Relaxed structures from a DFT study of these cases:
- bis(ethylcyclopentadienyl)ruthenium adsorbed on a full inhibitor layer of (dimethylamino)trimethylsilane (bound by SiMe3(NMe2) + H* → SiC3H9* + C2H7N; 3.9 per nm²), less one molecule per cell, on amorphous Ta2O5 with 4.7 OH per nm²
- bis(ethylcyclopentadienyl)ruthenium adsorbed on a full inhibitor layer of (dimethylamino)trimethylsilane (bound by SiMe3(NMe2) + H* → SiC3H9* + C2H7N; 3.9 per nm²) on amorphous Ta2O5 with 4.7 OH per nm²
- the reaction O-[C3H9Si]* + Ru(EtCp)2 → O-Ru(EtCp)* + [C3H9Si]EtCp (Ru(EtCp)2 = bis(ethylcyclopentadienyl)ruthenium) at a full inhibitor layer of (dimethylamino)trimethylsilane (bound by SiMe3(NMe2) + H* → SiC3H9* + C2H7N; 3.9 per nm²), less one molecule per cell, on amorphous Ta2O5 with 4.7 OH per nm²
- the reaction O-[C3H9Si]* + Ru(EtCp)2 → O-Ru(EtCp)* + [C3H9Si]EtCp (Ru(EtCp)2 = bis(ethylcyclopentadienyl)ruthenium) at a full inhibitor layer of (dimethylamino)trimethylsilane (bound by SiMe3(NMe2) + H* → SiC3H9* + C2H7N; 3.9 per nm²) on amorphous Ta2O5 with 4.7 OH per nm²
- the reaction O-H* + Ru(EtCp)2 → O-Ru(EtCp)* + EtCpH (Ru(EtCp)2 = bis(ethylcyclopentadienyl)ruthenium) at a full inhibitor layer of (dimethylamino)trimethylsilane (bound by SiMe3(NMe2) + H* → SiC3H9* + C2H7N; 3.9 per nm²), less one molecule per cell, on amorphous Ta2O5 with 4.7 OH per nm²
- the reaction O-H* + Ru(EtCp)2 → O-Ru(EtCp)* + EtCpH (Ru(EtCp)2 = bis(ethylcyclopentadienyl)ruthenium) at a full inhibitor layer of (dimethylamino)trimethylsilane (bound by SiMe3(NMe2) + H* → SiC3H9* + C2H7N; 3.9 per nm²) on amorphous Ta2O5 with 4.7 OH per nm²

They can include metastable forms and reference structures, such as a clean host or a free molecule. Learned potentials proposed many of the starting structures, and made any amorphous part.

A slab (C26H62O66RuSi4Ta24), relaxed in r2SCAN+rVV10 with the first 49 atoms held:
183
Lattice="11.1278 0 0 -0.443 11.4116 0 0 0 32.5" pbc="T T F"
H 3.724 9.519 6
H 2.882 7.387 6.176
O 2.842 9.295 6.318
O 2.924 6.495 6.567
H 0.595 9.244 6.573
H 1.854 0.684 7.546
O 0.745 9.534 7.479
H 6.773 5.905 7.679
O 9.882 7.999 7.74
O 7.698 6.181 7.752
O 4.599 10.291 7.785
O 2.536 0.328 8.125
O 4.84 5.154 8.054
Ta 2.679 9.712 8.248
Ta 3.183 6.081 8.387
O 7.596 0.341 8.471
O 9.711 10.951 8.577
H 5.228 4.593 8.747
O 1.61 5.16 8.701
O 10.525 2.332 8.774
O 10.202 5.142 8.752
Ta 9.133 6.652 8.841
O 3.209 7.957 8.753
Ta 5.841 0.005 9.033
O 1.934 2.64 8.963
Ta 10.502 9.309 9.037
O 4.866 1.625 9.154
Ta 9.224 1.087 9.33
Ta 0.371 3.85 9.551
O 7.918 2.576 9.663
O 1.227 9.525 9.707
Ta 3.028 1.444 9.814
O 8.508 8.423 9.819
O 3.427 10.754 9.916
O -0.254 7.551 10.129
O 3.652 5.793 10.381
O 8.093 5.995 10.474
O 5.946 4.169 10.618
O 5.814 10.594 10.649
Ta 7.89 4.029 10.814
O 9.86 3.814 10.904
O 9.649 0.663 11.041
O 5.704 8.032 10.97
O 10.435 9.963 11.014
O 1.763 1.004 11.234
O 3.557 2.826 11.165
O 1.224 3.877 11.188
Ta 7.494 7.897 11.373
O 2.809 8.551 11.393
Ta 4.321 4.615 11.553
Ta 0.807 8.419 11.563
Ta 4.381 9.504 11.62
Ta -0.199 11.402 12.203
O 1.252 6.787 12.476
O 7.714 9.41 12.451
O -0.026 2.022 12.577
O 8 3.499 12.577
O 3.822 11.188 12.554
Ta 1.97 2.713 12.714
O 10.2 8.095 12.74
O 0.982 9.973 12.733
O 5.346 5.564 12.864
Ta 10.037 3.59 12.969
O 2.915 4.615 12.967
O 9.937 5.433 12.994
O 7.675 6.821 12.998
O 4.819 8.943 13.363
O 9.681 11.149 13.644
O 3.635 2.311 13.678
O 1.712 0.882 13.751
O 0.773 3.915 13.804
Ta 3.591 0.424 14.126
Ta 1.711 5.81 14.089
Ta 9.609 7.012 14.089
Ta 8.192 10.177 14.152
Ta 6.471 5.936 14.311
O 6.763 11.307 14.274
O 2.978 7.181 14.462
O 9.378 3.231 14.745
O 0.102 6.63 14.953
O 8.578 8.464 14.955
O 2.977 10.074 15.02
O 6.261 4.206 15.142
O 8.28 5.679 15.158
Ta 4.06 8.537 15.176
H 0.263 11.147 15.245
O 5.609 7.134 15.349
O 4.96 0.71 15.51
H -0.156 9.497 15.671
O 2.191 5.014 15.776
Ta 7.949 3.748 15.866
H 1.811 2.057 15.952
O 5.698 9.602 16.04
C -0.012 10.502 16.072
Ta 6.636 0.238 16.247
H 10.607 2.123 16.193
O 8.238 10.855 16.25
O 7.396 2.006 16.253
H 3.555 2.071 16.344
H 6.324 8.96 16.396
C 2.557 2.313 16.706
H 0.846 10.457 16.74
O 3.577 8.147 17.012
Si 9.689 11.224 17.005
C 10.398 1.647 17.148
Si 2.504 4.133 17.111
H 4.95 4.194 17.177
H 9.838 6.71 17.241
H 8.225 7.409 17.242
H 0.912 6.938 17.318
H 0.28 8.558 17.514
H 2.362 1.698 17.587
H 9.555 2.154 17.619
H 4.263 5.769 17.568
O 8.183 4.314 17.652
C 4.162 4.696 17.741
H 0.136 1.798 17.794
H 0.171 4.199 17.865
C 8.999 6.978 17.882
H 2.355 10.741 17.858
C 0.9 7.803 17.983
O 6.399 0.143 18.057
Si 2.627 8.358 18.331
H 6.194 2.337 18.387
C 1.132 4.357 18.362
H 9.349 7.749 18.565
H 5.287 9.018 18.702
H 4.322 4.504 18.802
H 1.098 5.332 18.841
Si 8.323 5.518 18.79
H 6.036 6.483 18.763
C 2.643 10.181 18.751
C 9.843 10.698 18.793
H 0.418 7.501 18.918
H 9.894 9.628 18.983
H 3.617 10.571 19.046
H 1.223 3.598 19.146
H 7.913 9.18 19.057
H -0.329 11.124 19.117
H 3.675 1.474 19.235
H 8.632 1.978 19.428
C 6.397 2.507 19.44
H 9.049 11.141 19.394
C 6.708 6.084 19.525
H 1.92 10.413 19.539
H 6.384 3.59 19.603
H 2.814 6.249 19.579
C 5.766 9.236 19.646
C 3.152 7.268 19.771
C 7.183 9.367 19.822
C 7.677 1.871 19.919
H 10.172 4.223 19.863
H 4.216 7.222 19.988
H 3.682 2.959 20.143
H 6.155 5.354 20.114
C 3.95 1.896 20.205
C 9.372 4.882 20.198
H 6.967 6.905 20.2
Ru 6.216 11.306 20.156
C 5.43 1.797 20.357
H 9.833 5.714 20.737
H 2.634 7.609 20.675
H 8.75 4.332 20.908
C 5.117 9.527 20.865
H 9.687 8.157 20.954
H 4.057 9.503 21.049
H 2.076 1.275 21.091
C 7.423 9.747 21.174
C 3.144 1.242 21.317
C 7.529 1.51 21.274
H 3.427 0.195 21.441
H 9.384 10.582 21.376
C 6.119 1.459 21.544
C 6.138 9.871 21.802
C 8.735 9.867 21.883
H 8.318 1.28 21.977
C 9.447 8.515 21.957
H 3.296 1.75 22.272
H 8.821 7.761 22.439
H 5.671 1.172 22.484
H 10.38 8.596 22.517
H 5.983 10.151 22.834
H 8.555 10.25 22.892

A slab (C19H52O66RuSi4Ta24), relaxed in r2SCAN+rVV10 with the first 49 atoms held:
166
Lattice="11.1278 0 0 -0.443 11.4116 0 0 0 32.5" pbc="T T F"
H 3.724 9.519 6
H 2.882 7.387 6.176
O 2.842 9.295 6.318
O 2.924 6.495 6.567
H 0.595 9.244 6.573
H 1.854 0.684 7.546
O 0.745 9.534 7.479
H 6.773 5.905 7.679
O 9.882 7.999 7.74
O 7.698 6.181 7.752
O 4.599 10.291 7.785
O 2.536 0.328 8.125
O 4.84 5.154 8.054
Ta 2.679 9.712 8.248
Ta 3.183 6.081 8.387
O 7.596 0.341 8.471
O 9.711 10.951 8.577
H 5.228 4.593 8.747
O 1.61 5.16 8.701
O 10.525 2.332 8.774
O 10.202 5.142 8.752
Ta 9.133 6.652 8.841
O 3.209 7.957 8.753
Ta 5.841 0.005 9.033
O 1.934 2.64 8.963
Ta 10.502 9.309 9.037
O 4.866 1.625 9.154
Ta 9.224 1.087 9.33
Ta 0.371 3.85 9.551
O 7.918 2.576 9.663
O 1.227 9.525 9.707
Ta 3.028 1.444 9.814
O 8.508 8.423 9.819
O 3.427 10.754 9.916
O -0.254 7.551 10.129
O 3.652 5.793 10.381
O 8.093 5.995 10.474
O 5.946 4.169 10.618
O 5.814 10.594 10.649
Ta 7.89 4.029 10.814
O 9.86 3.814 10.904
O 9.649 0.663 11.041
O 5.704 8.032 10.97
O 10.435 9.963 11.014
O 1.763 1.004 11.234
O 3.557 2.826 11.165
O 1.224 3.877 11.188
Ta 7.494 7.897 11.373
O 2.809 8.551 11.393
Ta 4.314 4.606 11.553
Ta 0.808 8.42 11.562
Ta 4.37 9.516 11.574
Ta -0.215 11.396 12.223
O 1.292 6.811 12.508
O 7.681 9.404 12.465
O 3.785 11.187 12.507
O -0.049 2.021 12.576
O 8.001 3.517 12.591
Ta 1.941 2.723 12.717
O 10.212 8.077 12.704
O 1.006 9.98 12.716
O 5.367 5.509 12.881
Ta 10.024 3.592 12.985
O 2.913 4.631 12.972
O 9.941 5.426 13.006
O 7.688 6.82 13.006
O 4.83 8.966 13.313
O 3.579 2.3 13.661
O 9.711 11.023 13.671
O 1.643 0.87 13.774
O 0.769 3.93 13.813
O 7.317 0.173 14.11
Ta 3.51 0.391 14.072
Ta 1.733 5.827 14.117
Ta 9.623 7.039 14.086
Ta 8.127 10.202 14.164
Ta 6.494 5.906 14.316
O 2.981 7.226 14.562
O 9.413 3.18 14.789
O 0.117 6.639 14.947
O 8.647 8.487 14.96
O 2.983 10.08 14.993
Ta 4.144 8.576 15.11
O 6.317 4.229 15.236
O 8.325 5.691 15.176
O 5.611 7.11 15.319
O 4.923 0.786 15.381
O 6.023 9.662 15.549
O 2.212 5.044 15.805
Ta 8.048 3.795 15.916
Ta 6.641 0.383 16
H 0.254 10.591 15.953
H 1.733 2.107 16.147
O 8.226 10.956 16.127
H 6.358 9.183 16.319
O 7.389 2.091 16.396
H 3.501 2.155 16.37
H 10.675 9.03 16.369
C -0.247 10.029 16.747
C 2.541 2.401 16.824
H 10.59 1.803 16.871
O 3.996 8.516 17.038
Si 2.453 4.219 17.19
H 9.14 7.538 17.237
H 10.556 6.498 17.323
Si 9.367 10.929 17.325
H 4.906 4.376 17.45
H 2.283 10.945 17.41
H 0.45 9.929 17.58
H 2.439 1.815 17.739
O 8.506 4.351 17.655
O 5.923 11.286 17.748
C 10.267 1.267 17.769
H 0.1 4.091 17.925
H 4.131 5.902 17.861
C 9.743 6.924 17.912
C 4.046 4.816 17.962
H 6.531 6.779 18.109
H 9.429 1.812 18.207
H 1.39 7.724 18.227
C 2.815 10.803 18.349
H 4.086 0.1 18.361
C 1.031 4.439 18.38
H -0.027 1.286 18.477
Si 3.442 9.057 18.481
H 7.905 9.313 18.574
H 0.887 5.462 18.723
Si 8.666 5.641 18.7
H 10.182 7.586 18.661
C 8.605 10.105 18.841
H 4.109 4.567 19.025
C 6.993 6.382 19.018
C 2.085 7.911 19.048
H 2.129 11.044 19.168
H 1.216 3.813 19.259
H 4.895 2.295 19.381
H 7.564 2.766 19.427
H 2.49 6.949 19.368
H 5.758 9.383 19.359
H 6.296 5.667 19.461
H 9.354 9.677 19.513
H 8.101 10.888 19.459
Ru 6.633 0.114 19.713
H 7.115 7.209 19.722
C 4.807 8.998 19.773
H 1.52 8.335 19.884
C 5.604 1.876 20.081
C 7.019 2.119 20.101
H 5.038 7.981 20.093
H 10.114 4.243 20.174
C 9.32 4.977 20.317
H 9.646 1.61 20.716
H 4.519 9.566 20.661
H 8.512 4.509 20.884
H 9.724 5.79 20.927
C 5.313 0.927 21.121
C 7.593 1.32 21.167
H 4.337 0.512 21.332
C 9.035 1.265 21.555
H 9.316 0.225 21.747
C 6.531 0.61 21.806
H 9.058 3.151 22.641
H 6.198 11.331 22.629
C 9.325 2.106 22.801
H 10.386 2.064 23.054
H 8.756 1.74 23.656

A slab (C12H44O66Si4Ta24), relaxed in r2SCAN+rVV10 with the first 49 atoms held:
150
Lattice="11.1278 0 0 -0.443 11.4116 0 0 0 27.5" pbc="T T F"
H 3.724 9.519 6
H 2.882 7.387 6.176
O 2.842 9.295 6.318
O 2.924 6.495 6.567
H 0.595 9.244 6.573
H 1.854 0.684 7.546
O 0.745 9.534 7.479
H 6.773 5.905 7.679
O 9.882 7.999 7.74
O 7.698 6.181 7.752
O 4.599 10.291 7.785
O 2.536 0.328 8.125
O 4.84 5.154 8.054
Ta 2.679 9.712 8.248
Ta 3.183 6.081 8.387
O 7.596 0.341 8.471
O 9.711 10.951 8.577
H 5.228 4.593 8.747
O 1.61 5.16 8.701
O 10.525 2.332 8.774
O 10.202 5.142 8.752
Ta 9.133 6.652 8.841
O 3.209 7.957 8.753
Ta 5.841 0.005 9.033
O 1.934 2.64 8.963
Ta 10.502 9.309 9.037
O 4.866 1.625 9.154
Ta 9.224 1.087 9.33
Ta 0.371 3.85 9.551
O 7.918 2.576 9.663
O 1.227 9.525 9.707
Ta 3.028 1.444 9.814
O 8.508 8.423 9.819
O 3.427 10.754 9.916
O -0.254 7.551 10.129
O 3.652 5.793 10.381
O 8.093 5.995 10.474
O 5.946 4.169 10.618
O 5.814 10.594 10.649
Ta 7.89 4.029 10.814
O 9.86 3.814 10.904
O 9.649 0.663 11.041
O 5.704 8.032 10.97
O 10.435 9.963 11.014
O 1.763 1.004 11.234
O 3.557 2.826 11.165
O 1.224 3.877 11.188
Ta 7.494 7.897 11.373
O 2.809 8.551 11.393
Ta 4.314 4.607 11.553
Ta 0.81 8.413 11.568
Ta 4.368 9.514 11.577
Ta -0.215 11.394 12.221
O 1.308 6.819 12.532
O 7.674 9.401 12.479
O 3.776 11.184 12.509
O -0.055 2.02 12.57
O 8.001 3.521 12.592
Ta 1.938 2.723 12.714
O 10.219 8.076 12.712
O 1.009 9.978 12.714
O 5.369 5.52 12.874
Ta 10.027 3.591 12.985
O 2.918 4.633 12.976
O 9.946 5.429 13
O 7.696 6.824 13.004
O 4.814 8.96 13.316
O 3.569 2.295 13.66
O 9.709 11.009 13.667
O 1.631 0.865 13.757
O 0.768 3.931 13.807
O 7.315 0.188 14.105
Ta 3.491 0.384 14.069
Ta 1.753 5.821 14.142
Ta 9.641 7.026 14.091
Ta 8.138 10.18 14.181
Ta 6.499 5.908 14.309
O 2.98 7.229 14.627
O 9.418 3.173 14.785
O 0.126 6.622 14.959
O 8.666 8.487 14.967
O 2.996 10.088 15.008
Ta 4.16 8.583 15.132
O 6.325 4.234 15.226
O 8.332 5.693 15.166
O 4.941 0.8 15.347
O 5.625 7.118 15.313
O 6.08 9.66 15.501
O 2.216 4.991 15.805
Ta 6.667 0.417 15.926
Ta 8.058 3.805 15.913
H 0.193 10.685 15.918
H 1.541 2.068 15.982
O 8.225 10.968 16.119
H 6.45 9.141 16.227
H 3.3 1.95 16.306
O 7.371 2.096 16.392
H 10.725 9.096 16.41
C 2.335 2.265 16.706
C -0.243 10.12 16.747
H 10.475 1.865 17.021
Si 2.408 4.072 17.15
O 4.087 8.59 17.059
H 4.86 4.185 17.238
H 9.175 7.481 17.286
H 10.578 6.431 17.445
Si 9.337 10.935 17.366
H 2.445 11.022 17.481
H 2.132 1.673 17.599
O 8.538 4.346 17.627
H 0.492 10.089 17.552
O 5.901 11.261 17.722
C 10.143 1.274 17.878
H 0.066 4.041 17.934
C 4.054 4.5 17.905
H 1.377 7.731 17.917
H 4.147 5.579 18.048
C 9.748 6.876 17.993
H 6.513 6.689 18.066
H 5.82 10.401 18.138
H 9.27 1.76 18.318
C 1.023 4.341 18.368
Si 3.408 9.005 18.506
H 8.063 9.122 18.526
C 2.847 10.778 18.464
H 10.948 1.293 18.618
H 4.109 0.058 18.662
H 0.931 5.363 18.728
Si 8.642 5.591 18.742
H 10.161 7.55 18.745
C 1.994 7.84 18.81
C 8.591 10.03 18.826
H 4.198 4.008 18.872
C 6.946 6.301 18.994
H 2.38 6.854 19.073
H 1.2 3.693 19.232
H 2.061 10.953 19.205
H 6.249 5.569 19.405
H 7.892 10.679 19.357
H 9.372 9.73 19.531
H 1.355 8.177 19.631
H 7.013 7.132 19.701
H 5.593 9.289 19.784
C 4.63 8.784 19.906
H 4.838 7.728 20.08
H 10.224 4.389 20.236
C 9.244 4.853 20.338
H 8.54 4.093 20.687
H 4.179 9.189 20.817
H 9.311 5.622 21.112

A slab (C26H62O66RuSi4Ta24), relaxed in r2SCAN+rVV10 with the first 49 atoms held:
183
Lattice="11.1278 0 0 -0.443 11.4116 0 0 0 32.5" pbc="T T F"
H 3.724 9.519 6
H 2.882 7.387 6.176
O 2.842 9.295 6.318
O 2.924 6.495 6.567
H 0.595 9.244 6.573
H 1.854 0.684 7.546
O 0.745 9.534 7.479
H 6.773 5.905 7.679
O 9.882 7.999 7.74
O 7.698 6.181 7.752
O 4.599 10.291 7.785
O 2.536 0.328 8.125
O 4.84 5.154 8.054
Ta 2.679 9.712 8.248
Ta 3.183 6.081 8.387
O 7.596 0.341 8.471
O 9.711 10.951 8.577
H 5.228 4.593 8.747
O 1.61 5.16 8.701
O 10.525 2.332 8.774
O 10.202 5.142 8.752
Ta 9.133 6.652 8.841
O 3.209 7.957 8.753
Ta 5.841 0.005 9.033
O 1.934 2.64 8.963
Ta 10.502 9.309 9.037
O 4.866 1.625 9.154
Ta 9.224 1.087 9.33
Ta 0.371 3.85 9.551
O 7.918 2.576 9.663
O 1.227 9.525 9.707
Ta 3.028 1.444 9.814
O 8.508 8.423 9.819
O 3.427 10.754 9.916
O -0.254 7.551 10.129
O 3.652 5.793 10.381
O 8.093 5.995 10.474
O 5.946 4.169 10.618
O 5.814 10.594 10.649
Ta 7.89 4.029 10.814
O 9.86 3.814 10.904
O 9.649 0.663 11.041
O 5.704 8.032 10.97
O 10.435 9.963 11.014
O 1.763 1.004 11.234
O 3.557 2.826 11.165
O 1.224 3.877 11.188
Ta 7.494 7.897 11.373
O 2.809 8.551 11.393
Ta 4.317 4.603 11.553
Ta 0.807 8.428 11.563
Ta 4.363 9.523 11.554
Ta -0.213 11.406 12.217
O 7.691 9.416 12.448
O 1.31 6.826 12.516
O 3.785 11.214 12.462
O -0.065 2.032 12.588
O 7.987 3.506 12.59
Ta 1.923 2.747 12.722
O 10.232 8.075 12.728
O 1.017 9.994 12.703
O 2.902 4.652 12.947
O 5.378 5.468 12.911
Ta 9.994 3.587 13.021
O 9.914 5.428 13.005
O 7.674 6.837 13.022
O 4.807 8.998 13.306
O 3.561 2.331 13.674
O 9.731 11.002 13.672
O 1.641 0.888 13.758
O 0.761 3.956 13.817
Ta 3.513 0.409 14.028
O 7.333 0.197 14.053
Ta 1.745 5.835 14.115
Ta 9.631 7.022 14.099
Ta 8.142 10.178 14.153
Ta 6.475 5.918 14.356
O 2.925 7.321 14.621
O 9.392 3.207 14.809
O 0.119 6.586 14.968
O 8.663 8.496 14.959
O 2.956 10.131 14.977
Ta 4.136 8.633 15.098
O 8.32 5.722 15.205
O 4.973 0.782 15.288
O 5.565 7.149 15.31
O 6.283 4.317 15.378
O 6.138 9.661 15.448
H 0.291 1.239 15.671
O 2.398 5.023 15.711
Ta 6.7 0.429 15.879
Ta 8.059 3.853 15.998
H 0.063 9.626 16.113
O 8.268 11.021 16.079
H 6.519 9.121 16.154
O 7.347 2.095 16.392
H 2.646 2.159 16.445
H 4.337 2.662 16.498
C 11.04 1.263 16.694
H 10.504 2.202 16.834
C 3.385 2.719 17.025
C 10.611 9.674 17.04
O 4.058 8.753 17.052
H 10.03 8.754 17.119
Si 9.557 11.2 17.117
Si 2.816 4.471 17.189
H 0.77 1.271 17.375
H 2.055 11.017 17.413
H 5.157 5.231 17.518
H 4.047 6.58 17.6
O 8.543 4.18 17.719
H 5.458 10.291 17.726
O 5.859 11.166 17.655
H 1.332 7.63 17.811
C 4.178 5.54 17.891
H 0.192 9.704 17.867
H 3.479 2.222 17.993
H 0.614 3.709 17.966
H 0.747 5.457 18.077
C 1.284 4.525 18.242
H 3.899 0.129 18.34
C 2.611 10.851 18.337
Si 3.236 9.103 18.441
H 5.362 3.328 18.578
H 8.731 7.746 18.56
C 1.855 7.884 18.736
C 9.345 0.085 18.837
H 8.848 1.061 18.866
H 9.984 5.395 18.985
H 4.183 5.489 18.982
H 7.308 6.797 18.965
H 7.257 8.564 19.085
H 2.232 6.963 19.179
C 7.883 7.683 19.247
H 8.188 10.745 19.177
H 1.96 11.102 19.181
H 1.496 4.442 19.311
H 6.677 1.172 19.371
H 1.12 8.31 19.426
H 10.182 0.117 19.542
C 5.916 3.242 19.498
Ru 8.017 3.8 19.659
C 6.62 2.103 19.92
H 4.889 7.976 19.908
C 4.424 8.965 19.884
H 5.219 9.715 19.853
C 9.754 5.149 20.01
H 10.399 3.028 20.089
H 5.756 5.298 20.41
C 6.158 4.298 20.456
C 10.03 3.91 20.61
H 3.88 9.103 20.824
H 10.169 9.393 20.838
H 10.703 6.816 20.853
Si 8.475 7.578 21.016
C 9.807 6.206 21.079
C 7.302 2.412 21.154
H 8.833 0.949 21.392
C 6.97 3.756 21.506
C 9.349 9.158 21.521
H 8.665 10.009 21.518
H 6.209 11.198 21.769
C 8.057 1.432 21.991
C 10.216 4.12 22.035
H 6.298 8.128 21.995
H 6.541 6.391 22.131
C 7.042 7.355 22.205
C 10.089 5.437 22.332
H 7.329 4.281 22.379
H 9.765 9.068 22.528
C 7.117 0.369 22.568
H 10.444 3.335 22.742
H 8.558 1.965 22.801
H 6.318 0.829 23.151
H 7.359 7.488 23.242
H 7.217 11.09 23.216
H -0.166 6.889 23.597
C 10.224 6.08 23.671
H 9.283 6.583 23.925
H 0.444 4.654 24.593
C 10.611 5.13 24.795
H 9.866 4.341 24.917
H 10.692 5.663 25.743

A slab (C16H44O66RuSi3Ta24), relaxed in r2SCAN+rVV10 with the first 49 atoms held:
154
Lattice="11.1278 0 0 -0.443 11.4116 0 0 0 32.5" pbc="T T F"
H 3.724 9.519 6
H 2.882 7.387 6.176
O 2.842 9.295 6.318
O 2.924 6.495 6.567
H 0.595 9.244 6.573
H 1.854 0.684 7.546
O 0.745 9.534 7.479
H 6.773 5.905 7.679
O 9.882 7.999 7.74
O 7.698 6.181 7.752
O 4.599 10.291 7.785
O 2.536 0.328 8.125
O 4.84 5.154 8.054
Ta 2.679 9.712 8.248
Ta 3.183 6.081 8.387
O 7.596 0.341 8.471
O 9.711 10.951 8.577
H 5.228 4.593 8.747
O 1.61 5.16 8.701
O 10.525 2.332 8.774
O 10.202 5.142 8.752
Ta 9.133 6.652 8.841
O 3.209 7.957 8.753
Ta 5.841 0.005 9.033
O 1.934 2.64 8.963
Ta 10.502 9.309 9.037
O 4.866 1.625 9.154
Ta 9.224 1.087 9.33
Ta 0.371 3.85 9.551
O 7.918 2.576 9.663
O 1.227 9.525 9.707
Ta 3.028 1.444 9.814
O 8.508 8.423 9.819
O 3.427 10.754 9.916
O -0.254 7.551 10.129
O 3.652 5.793 10.381
O 8.093 5.995 10.474
O 5.946 4.169 10.618
O 5.814 10.594 10.649
Ta 7.89 4.029 10.814
O 9.86 3.814 10.904
O 9.649 0.663 11.041
O 5.704 8.032 10.97
O 10.435 9.963 11.014
O 1.763 1.004 11.234
O 3.557 2.826 11.165
O 1.224 3.877 11.188
Ta 7.494 7.897 11.373
O 2.809 8.551 11.393
Ta 4.316 4.605 11.555
Ta 0.806 8.42 11.562
Ta 4.364 9.52 11.568
Ta -0.21 11.395 12.219
O 1.3 6.828 12.521
O 7.653 9.419 12.465
O 3.797 11.2 12.509
O -0.04 2.018 12.575
O 7.994 3.521 12.591
Ta 1.941 2.736 12.72
O 10.197 8.067 12.683
O 0.999 9.975 12.724
O 5.376 5.477 12.901
Ta 10.021 3.579 12.989
O 2.909 4.652 12.966
O 9.937 5.417 13.018
O 7.675 6.831 13.018
O 4.803 8.957 13.305
O 9.694 11.02 13.648
O 3.585 2.33 13.672
O 1.667 0.876 13.766
O 0.767 3.94 13.801
O 7.333 0.258 14.128
Ta 3.533 0.421 14.073
Ta 1.736 5.834 14.13
Ta 9.626 7.037 14.081
Ta 8.116 10.198 14.157
Ta 6.482 5.882 14.35
O 2.953 7.261 14.646
O 9.429 3.1 14.766
O 0.117 6.648 14.95
O 8.683 8.521 14.957
O 3.029 10.126 15.008
Ta 4.164 8.594 15.115
O 8.35 5.692 15.166
O 5.611 7.134 15.312
O 4.977 0.844 15.372
O 6.315 4.282 15.356
O 6.12 9.678 15.436
H 0.189 11.195 15.747
O 2.194 4.993 15.777
Ta 8.137 3.839 15.928
H -0.039 9.456 15.923
Ta 6.698 0.441 15.953
H 6.506 9.147 16.148
O 8.255 10.981 16.102
H 1.58 2.07 16.254
H 3.347 2.111 16.511
C -0.065 10.408 16.459
O 7.386 2.098 16.589
C 2.378 2.386 16.934
O 4.12 8.667 17.061
Si 2.281 4.226 17.22
H 0.717 10.38 17.221
Si 9.428 10.75 17.261
H 10.121 1.785 17.481
H 1.286 7.837 17.467
O 8.788 4.173 17.57
H 4.712 4.36 17.573
H 5.404 10.225 17.708
O 5.847 11.083 17.668
H 2.742 11.178 17.748
H 8.798 8.436 17.838
H 2.248 1.841 17.873
H 3.954 5.918 17.865
C 3.843 4.844 18.029
H 0.292 5.521 18.009
H -0.003 3.8 18.07
C 9.951 0.965 18.182
C 0.756 4.563 18.243
C 8.888 9.373 18.394
C 1.731 7.883 18.465
Si 3.3 8.881 18.483
H 8.968 1.065 18.705
Ru 7.795 2.713 18.739
C 2.934 10.701 18.711
H 1.924 6.861 18.787
H 7.92 9.603 18.846
H 10.724 1.01 18.952
H 5.022 2.317 19.139
H 3.855 4.653 19.104
H 0.986 8.305 19.144
H 9.609 9.211 19.2
H 3.771 11.229 19.171
H 0.993 4.554 19.312
H 2.053 10.845 19.342
H 6.05 4.805 19.485
C 5.929 2.562 19.675
C 6.48 3.883 19.846
H 4.674 7.257 19.775
C 4.427 8.317 19.864
H 5.364 8.882 19.866
H 8.692 5.589 20.079
H 6.69 0.55 20.303
C 6.815 1.622 20.285
C 7.731 3.765 20.553
C 7.925 2.369 20.81
H 3.952 8.47 20.838
C 8.642 4.889 20.918
H 9.654 4.497 21.053
H 8.806 1.947 21.275
H 7.18 6.034 22.046
C 8.179 5.614 22.183
H 8.857 6.432 22.431
H 8.14 4.933 23.034
